Relaxed surfaces of Cs2Cu2SnS4 (Fddd)

Miller indices refer to the conventional cell with roughly a = 6.0 Å, b = 14.0 Å, c = 24.3 Å. A slab's termination, or an adsorbate's site, needn't be the most stable one. Unless it was free, the lattice is the bulk crystal's, which may come from another functional.

A (011) slab (8 Cs, 8 Cu, 16 S and 4 Sn atoms), relaxed in r2SCAN+rVV10:
36
Lattice="5.919 0 0 0 14.0795 0 0 0 26.9961" pbc="T T F"
Cs 3.121 0.34 8.31
Cs 1.318 7.38 8.31
S 2.855 4.068 8.438
S 1.584 11.108 8.438
Cu 4.453 4.658 9.732
Cu 5.906 11.698 9.732
S 0.192 1.517 9.922
S 4.248 8.557 9.922
Sn 1.505 3.508 10.358
Sn 2.934 10.548 10.358
S 0.129 5.412 10.951
S 4.31 12.452 10.951
Cu 4.491 2.282 11.102
Cu 5.867 9.322 11.102
S 2.858 2.962 12.305
S 1.581 10.002 12.305
Cs 2.968 6.689 12.702
Cs 1.471 13.729 12.702
Cs 0.009 3.805 14.294
Cs 4.43 10.845 14.294
S 4.541 0.492 14.691
S 5.818 7.531 14.691
Cu 2.907 1.172 15.894
Cu 1.532 8.212 15.894
S 3.089 5.082 16.045
S 1.351 12.121 16.045
Sn 4.464 6.986 16.638
Sn 5.894 14.025 16.638
S 1.288 1.937 17.074
S 3.151 8.976 17.074
Cu 1.493 5.836 17.264
Cu 2.946 12.876 17.264
S 5.814 6.426 18.558
S 4.544 13.465 18.558
Cs 4.277 3.114 18.686
Cs 0.162 10.154 18.686

A (133) slab (16 Cs, 16 Cu, 32 S and 8 Sn atoms), relaxed in r2SCAN+rVV10:
72
Lattice="11.3715 0 0 -4.4396 13.3613 0 0 0 28.9969" pbc="T T F"
S 9.335 1.366 8.396
Sn 6.716 13.217 8.584
Cs 5.49 1.475 8.737
S 6.538 10.869 8.817
S 1.868 0.79 8.909
Cu 4.418 11.015 9.001
S 2.304 11.261 9.105
Cs -1.27 10.79 9.31
S -1.574 7.405 9.449
S 5.539 7.645 9.449
Cu 7.68 7.826 9.429
Cu 8.681 5.608 9.685
Cs 2.004 7.653 9.742
S 3.641 4.268 9.85
Cs 0.127 3.816 9.919
S 7.456 3.952 10.224
Cu 9.042 0.448 10.305
Sn 5.614 5.507 10.555
Sn 2.297 11.749 11.473
Cu 3.373 3.467 11.814
S 0.402 13.195 11.886
S 4.285 12.93 12.227
Cs -3.28 13.306 12.338
Cs 5.673 9.448 12.531
S -2.138 9.814 12.607
S 2.138 9.682 12.716
Cu 0.002 9.805 12.709
Cu 3.363 5.971 12.907
S 1.22 6.067 12.864
S 5.501 5.931 12.967
Cs 9.042 6.293 13.07
S -0.868 2.75 13.234
Cs 6.76 2.495 13.405
S 3.036 2.57 13.729
Cu 0.018 12.314 13.805
Sn 1.076 3.961 14.032
Sn -2.322 10.322 14.965
Cu 10.107 1.969 15.192
S 7.09 11.714 15.268
Cs 3.365 11.788 15.592
S -0.378 11.534 15.763
Cs 1.084 7.991 15.927
S 4.625 8.352 16.03
S -2.466 8.217 16.133
Cu 6.763 8.313 16.09
Cu -1.248 4.478 16.288
S 7.987 4.601 16.28
S 0.892 4.469 16.39
Cs 4.452 4.836 16.466
Cs 2.034 0.978 16.659
S 5.84 1.353 16.77
S 9.723 1.088 17.111
Cu 6.752 10.817 17.182
Sn 7.828 2.535 17.524
Sn 4.511 8.776 18.442
Cu 5.523 0.475 18.692
S 2.67 10.331 18.773
S 6.484 10.016 19.147
Cs -1.373 10.467 19.078
Cs 8.121 6.631 19.255
Cu 1.445 8.676 19.312
S 4.586 6.638 19.548
S 0.328 6.878 19.548
Cu 2.445 6.458 19.568
Cs 0.023 3.493 19.687
S 7.821 3.023 19.891
Cu 5.707 3.269 19.996
S 1.325 0.132 20.088
S 3.587 3.414 20.18
Cs 4.635 12.809 20.26
Sn 3.409 1.066 20.413
S 0.79 12.917 20.601

A (001) slab (4 Cs, 4 Cu, 8 S and 2 Sn atoms), relaxed in r2SCAN+rVV10:
18
Lattice="5.919 0 0 2.9595 7.1053 0 0 0 25.7315" pbc="T T F"
Cs 4.439 3.553 8.193
S 1.377 1.438 8.4
S 7.502 5.667 8.4
Cu 2.959 0 8.494
Sn 0 0 9.772
Cu 2.959 0 11.194
S 4.574 1.412 11.219
S 4.305 5.694 11.219
Cs 1.48 3.553 11.501
Cs 0 0 14.231
S 2.825 2.141 14.512
Cu 4.439 3.553 14.537
S 6.053 4.964 14.512
Sn 1.48 3.553 15.96
Cu 4.439 3.553 17.237
S 6.022 2.115 17.332
S 2.857 4.99 17.332
Cs 2.959 0 17.539

A (111) slab (12 Cs, 12 Cu, 24 S and 6 Sn atoms), relaxed in r2SCAN+rVV10:
54
Lattice="7.697 0 0 1.1379 12.4584 0 0 0 31.7888" pbc="T T F"
Cs 7.435 12.133 8.327
S 4.251 2.571 8.451
S 7.348 8.962 9.113
Sn 2.536 1.249 9.226
Cs 2.309 5.668 9.297
S 0.493 2.467 9.637
S 4.125 11.359 9.701
Cu 5.403 9.203 10.019
Cu 6.911 7.196 10.169
Cu 2.322 11.219 10.857
S 3.713 8.478 11.189
S 6.581 5.503 11.42
Cu 1.301 2.011 11.565
Cs 5.214 2.389 11.85
S 8.157 11.518 11.875
Sn 4.746 6.69 12.459
S 2.99 5.038 12.813
Cs 0.903 8.186 13.059
S 1.98 1.594 13.545
Cs 5.099 10.882 13.512
Sn 0.17 0.01 13.924
S 5.536 7.556 14.594
Cs 7.584 4.421 14.788
Cu 3.657 4.646 14.811
S 6.063 1.206 15.017
S 2.132 10.684 15.328
Cu 3.621 7.281 15.497
Cu 7.925 10.508 16.292
S 1.717 7.105 16.46
S 4.345 4.125 16.772
Cu 6.75 0.684 16.978
Cs 2.824 0.91 17.001
S 6.01 10.233 17.195
Sn 2.541 5.32 17.865
S 0.731 3.737 18.243
Cs 6.447 6.907 18.277
Cs 2.945 9.603 18.73
S 7.418 0.292 18.975
Sn 6.799 11.099 19.33
Cs 5.194 2.941 19.939
S 3.388 6.271 19.913
Cu 1.41 3.319 20.223
S 4.964 12.286 20.369
S 7.832 9.311 20.6
Cu 1.526 6.57 20.932
Cu 4.635 10.593 21.619
Cu 6.143 8.586 21.77
S 7.421 6.43 22.087
S 2.217 2.864 22.152
Cs 1.54 12.121 22.491
Sn 7.871 4.081 22.563
S 4.198 8.827 22.675
S 6.157 2.759 23.337
Cs 4.11 5.656 23.462

A (114) slab (24 Cs, 24 Cu, 48 S and 12 Sn atoms), relaxed in r2SCAN+rVV10 with the first 44 atoms held:
108
Lattice="7.697 0 0 1.4063 32.6905 0 0 0 28.4126" pbc="T T F"
Cu 6.124 9.204 12.086
Cs 7.262 13.301 12.096
Cu 4.552 17.377 12.086
Cs 5.69 21.474 12.096
Cs 8.4 17.563 12.253
Cu 1.841 21.66 12.263
Cs 6.827 25.735 12.253
Cu 7.965 29.833 12.263
S 5.872 0.591 12.638
S 3.161 4.813 12.76
S 4.201 8.606 12.813
S 6.042 29.173 12.934
Sn 4.986 6.346 13.19
Sn 3.414 14.519 13.19
S 3.764 24.382 13.446
S 4.199 12.258 13.568
S 5.239 16.052 13.621
S 2.528 20.274 13.743
Cs 7.697 3.302 14.128
Cu 1.841 23.723 14.118
Cs 2.979 27.82 14.128
Cu 7.965 31.895 14.118
Cu 3.848 3.488 14.295
Cs 1.138 7.563 14.285
Cu 2.276 11.661 14.295
Cs 4.117 32.081 14.285
S 1.589 15.11 14.67
S 6.575 19.331 14.791
S 7.615 23.125 14.844
S 8.05 11.002 14.966
Sn 8.4 20.865 15.222
Sn 6.827 29.037 15.222
S 5.772 6.21 15.478
S 7.613 26.777 15.6
S 8.653 30.571 15.653
S 4.536 2.102 15.775
Cu 3.848 5.551 16.149
Cu 2.276 13.724 16.149
Cs 4.986 9.648 16.159
Cs 3.414 17.821 16.159
Cs 6.124 13.91 16.317
Cu 7.262 18.007 16.327
Cs 4.552 22.082 16.317
Cu 5.69 26.18 16.327
S 6.115 7.631 8.389
Cs 2.729 21.293 8.381
Cs 8.78 29.01 8.39
Cu 7.537 2.251 8.597
S 6.905 0.207 8.804
S 0.478 4.308 8.777
S 6.214 11.79 8.868
S 5.563 28.093 8.986
Cu 5.259 25.976 9.125
S 6.271 15.818 9.212
S 7.345 19.771 9.382
Sn 6.607 9.623 9.512
Sn 5.806 18.092 9.549
Cu 6.849 5.981 9.611
S 4.736 23.952 9.624
Cs 2.502 6.896 9.94
Cu 4.42 15.299 10.118
Cs 3.04 11.451 10.178
Cu 3.848 27.688 10.179
Cs 5.272 31.337 10.175
Cs 4.793 3.029 10.297
Cu 1.184 3.137 10.439
S 3.79 18.766 10.631
S 1.13 23.031 10.796
S 2.538 14.771 10.952
S 2.05 26.826 10.956
Sn 7.685 0.073 11.094
Sn 2.963 24.602 11.13
S 0.428 9.599 11.41
S 2.141 30.469 11.445
S 1.872 1.495 11.647
S 6.822 5.651 11.815
S 4.992 29.733 16.598
S 0.839 1.198 16.766
S 1.976 4.915 16.967
S 3.689 25.785 17.003
Sn 2.722 2.62 17.319
Sn 1.154 10.781 17.283
S 2.067 8.557 17.456
S 1.578 20.613 17.461
S 2.987 12.353 17.617
S 8.024 16.618 17.781
Cu 2.933 32.246 17.973
Cs 7.021 32.355 18.116
Cs 6.542 4.047 18.238
Cu 7.966 7.696 18.234
Cs 1.077 23.933 18.235
Cu 7.394 20.084 18.294
Cs 1.615 28.487 18.473
S 7.078 11.432 18.788
Cu 4.965 29.402 18.802
Sn 6.008 17.292 18.864
Sn 5.207 25.761 18.9
S 4.469 15.613 19.031
S 5.543 19.565 19.201
Cu 6.555 9.408 19.288
S 6.251 7.291 19.427
S 5.6 23.593 19.545
S 3.502 2.486 19.609
S 3.639 31.075 19.636
Cu 2.871 0.442 19.815
Cs 3.034 6.373 20.022
Cs 1.388 14.091 20.032
S 5.699 27.753 20.023

A (122) slab (20 Cs, 20 Cu, 40 S and 10 Sn atoms), relaxed in r2SCAN+rVV10 with the first 36 atoms held:
90
Lattice="14.0795 0 0 -6.9081 17.0484 0 0 0 27.5826" pbc="T T F"
Cu 8.237 2.579 11.708
Cs 7.419 8.967 11.703
S 12.133 2.811 11.755
S -2.934 9.27 11.819
Sn -3.454 11.607 12.194
S 1.947 3.531 12.449
S 6.52 5.596 12.386
Cu 5.843 3.586 12.68
Cs 10.246 5.723 12.685
Cu 1.197 1.551 12.773
Cs 3.965 16.463 12.768
S 5.093 1.607 13.004
S -6.388 16.59 13.067
Sn 3.586 10.579 13.259
S 3.066 12.915 13.634
S 8.987 2.326 13.698
Cu 12.882 2.559 13.745
Cu -2.257 9.048 13.838
Cs 6.792 13.219 13.75
Cs -3.074 15.436 13.833
S 1.639 9.28 13.885
S 0.651 15.74 13.949
Sn 7.04 1.027 14.324
S -3.974 12.065 14.515
S 5.532 10 14.579
Cu 9.428 10.055 14.81
Cs -0.248 12.192 14.815
Cs 0.38 5.884 14.897
Cu 4.783 8.021 14.903
S 8.679 8.076 15.133
S 4.105 6.011 15.197
Sn 0 0 15.389
S -0.52 2.336 15.764
S -1.507 8.795 15.827
Cs 3.206 2.64 15.88
Cu 2.388 9.028 15.875
Cu 1.52 4.958 8.373
S 2.331 6.912 8.423
Cs 10.929 3.517 8.52
S 0.41 3.178 8.775
S 3.311 16.929 9.193
S 8.917 6.488 9.339
Sn 3.543 14.644 9.37
S 1.564 13.382 9.644
Cs 3.715 2.184 9.711
S 7.54 2.731 9.676
Cs 6.98 16.993 9.672
Cu 0.702 6.75 9.785
S 5.68 13.778 9.877
S -3.817 15.869 9.958
Sn 7.412 5.039 10.23
Cs 0.273 10.006 10.256
Cu -4.929 14.088 10.441
Cu 4.841 11.923 10.476
Cs -0.065 16.381 10.464
Cu -2.527 14.293 10.604
Sn 0.022 4.038 11.029
S 4.001 10.038 10.956
S 8.603 12.09 10.953
S -0.654 6.338 11.378
S -1.405 12.798 11.619
Cu 2.395 13.135 11.603
Cs 3.264 6.727 11.791
Cs 7.361 4.879 15.791
Cu 1.322 15.52 15.98
S 5.122 15.857 15.963
S 11.279 5.269 16.204
S 6.624 1.569 16.627
Sn 10.603 7.569 16.553
S -4.886 16.565 16.629
Cu 6.244 14.362 16.979
Cs 3.783 12.274 17.119
Cu -5.433 14.567 17.142
Cu -1.123 16.732 17.107
Cs 10.353 1.601 17.326
Sn 3.213 6.568 17.352
S 7.534 12.786 17.625
S -1.963 14.877 17.706
Cu 9.924 4.857 17.798
S 3.085 8.876 17.907
Cs 6.91 9.423 17.871
Cs -3.262 11.662 17.911
S 2.153 15.273 17.939
S 1.709 5.119 18.243
Sn 0.174 14.011 18.213
S 0.406 11.726 18.389
S 10.215 8.429 18.808
Cs -0.304 8.09 19.063
S 8.294 4.695 19.16
Cu 9.106 6.649 19.21

A (137) slab (20 Cs, 20 Cu, 40 S and 10 Sn atoms), relaxed in r2SCAN+rVV10 with the first 48 atoms held:
90
Lattice="11.3715 0 0 4.803 17.7567 0 0 0 31.6931" pbc="T T F"
Cu 8.178 4.877 12.744
S 6.04 4.978 12.706
S 10.316 4.833 12.842
Cs 2.492 5.048 12.926
Sn 5.867 2.58 12.998
Cu 3.557 0.282 13.253
Cu 9.424 13.081 13.376
Sn 7.114 10.784 13.631
Cs 10.489 8.315 13.704
S 2.665 8.531 13.788
S 6.941 8.386 13.924
Cu 4.803 8.487 13.886
Cs 11.735 16.52 14.337
S 15.481 16.851 14.312
S 5.174 11.951 14.495
S 7.988 16.474 14.666
S 9.053 11.573 14.85
Cs 12.799 11.905 14.825
S 1.419 2.282 15.237
Cu 3.557 2.181 15.275
S 5.695 2.137 15.374
Cs 9.243 2.352 15.458
Sn 6.049 17.64 15.53
Cu 15.11 15.343 15.785
Cu 4.803 10.385 15.908
Cs 5.867 5.619 16.236
Sn 2.492 8.088 16.163
S 9.415 5.835 16.319
Cu 11.553 5.791 16.418
S 2.32 5.689 16.456
S 10.86 14.155 16.843
Cs 7.114 13.824 16.868
S 11.925 9.255 17.027
S 14.739 13.778 17.198
S 4.432 8.877 17.382
Cs 8.178 9.209 17.356
Cu 15.11 17.242 17.807
S 12.972 17.343 17.769
S 5.877 17.198 17.905
Cs 9.424 17.413 17.989
Sn 12.799 14.944 18.062
Cu 10.489 12.647 18.317
Cu 11.553 7.689 18.44
Sn 9.243 5.392 18.695
Cs 1.246 2.923 18.767
S 4.794 3.139 18.851
Cu 6.932 3.095 18.95
S 9.07 2.993 18.987
Cs 4.976 3.93 9.275
S 8.486 4.534 9.326
S 12.373 4.139 9.566
Cu 2.227 5.879 9.626
S 3.33 7.652 10.026
Cu 12.579 8.005 10.248
S 10.439 7.791 10.251
Sn 10.474 5.38 10.427
Cs 6.892 7.662 10.407
Cu 8.187 3.04 10.821
S 11.429 11.09 10.904
Cu 9.31 11.128 11.119
Cs 3.603 10.805 11.181
S 7.19 11.268 11.264
Sn 11.598 13.385 11.478
Cs 11.494 1.639 11.826
S 3.896 1.806 11.799
S 9.714 14.716 12.019
S 13.669 14.151 12.133
S 7.813 1.417 12.162
Cs 5.996 14.609 12.292
Cs 13.917 11.119 19.401
S 7.297 6.555 19.531
S 6.244 11.577 19.56
S 10.199 11.013 19.674
S 11.214 6.166 19.894
Cs 3.616 6.332 19.867
Sn 8.315 12.344 20.215
S 12.723 14.46 20.429
Cs 4.938 14.923 20.512
Cu 10.603 14.6 20.574
S 8.483 14.638 20.789
Cu 6.923 4.932 20.872
Cs 8.218 0.31 21.286
Sn 4.636 2.592 21.267
S 4.671 0.18 21.442
Cu 7.334 17.723 21.445
S 0.408 0.32 21.667
Cu 1.512 2.093 22.068
S 2.737 3.832 22.127
S 6.624 3.438 22.367
Cs 10.135 4.042 22.418

A (112) slab (20 Cs, 20 Cu, 40 S and 10 Sn atoms), relaxed in r2SCAN+rVV10 with the first 32 atoms held:
90
Lattice="7.697 0 0 -3.1453 26.6535 0 0 0 28.8739" pbc="T T F"
S 1.923 12.775 12.217
Cu 2.711 3.158 12.514
Cu 0 9.822 12.514
Cs 3.848 9.594 12.616
Cs 1.138 16.257 12.616
S 1.491 26.451 12.994
S 2.023 6.557 13.209
S 4.101 23.399 13.174
S 4.634 3.506 13.388
Cs 4.986 13.7 13.766
Cs 2.276 20.363 13.766
Cu 6.559 0.145 13.868
Cu -1.573 20.135 13.868
S 4.201 17.182 14.165
Sn 3.848 5.543 14.437
S -0.687 10.615 14.38
Sn 1.138 12.207 14.437
S 5.674 7.135 14.494
S 0.785 0.568 14.709
Cu -1.573 17.605 15.006
Cu 3.414 24.269 15.006
Cs 0 4.05 15.108
Cs -0.435 24.04 15.108
S 0.353 14.244 15.486
S 2.963 11.193 15.665
S -2.26 21.004 15.7
S 0.35 17.953 15.88
Cs 3.848 1.493 16.258
Cs 1.138 8.156 16.258
Cu 4.986 7.928 16.36
Cu 2.276 14.592 16.36
S 3.063 4.975 16.657
S 0.794 21.189 8.394
S 2.485 1.276 8.577
Cs 2.679 11.359 8.718
Cs 0.077 17.941 8.715
Cu 1.768 23.024 8.894
S 2.547 14.585 9.088
S 3.116 5.263 9.327
S 4.822 8.668 9.414
Cu 3.044 16.539 9.723
Cs 4.835 21.568 9.742
S 2.891 24.675 9.693
Sn 2.2 3.151 9.827
Cs 5.781 1.356 9.905
Sn -1.177 10.156 9.924
Cu 4.502 14.536 10.015
S 5.916 12.546 10.076
S 3.265 18.503 10.541
Cu 0.524 21.598 10.466
S 0.796 8.969 10.721
S -1.609 15.634 11.016
Cs 6.509 6.009 11.107
Cu 0.065 12.829 11.141
Cu 2.613 5.991 11.253
Cs -1.59 25.757 11.332
S 0.731 2.867 11.708
Sn 5.051 17.654 11.924
S -0.922 19.381 11.954
Sn 2.188 24.299 11.98
S 0.297 22.806 12.215
S 1.545 21.598 16.659
Sn 7.632 0.096 16.95
Sn -0.347 20.104 16.894
S 2.763 25.023 16.919
S 4.255 14.883 17.166
Cs 3.431 18.647 17.542
Cu 2.373 11.759 17.621
Cu 4.921 4.921 17.733
Cs 6.174 11.741 17.767
S 6.595 2.116 17.858
S 4.19 8.781 18.153
S -1.424 25.9 18.333
Cu 1.318 22.806 18.408
S 6.768 5.204 18.798
Cu 0.485 3.214 18.859
Sn 6.163 7.594 18.95
Sn 2.787 14.599 19.047
Cs -0.794 16.394 18.969
Cs 4.703 22.835 19.131
Cu 1.943 1.211 19.151
S -1.05 19.728 19.181
S 0.164 9.082 19.46
S 1.871 12.487 19.547
S 2.439 3.164 19.786
Cu 0.073 21.38 19.98
Cs 2.307 6.391 20.156
Cs 1.764 26.462 20.159
S 2.501 16.474 20.297
S 1.047 23.214 20.48
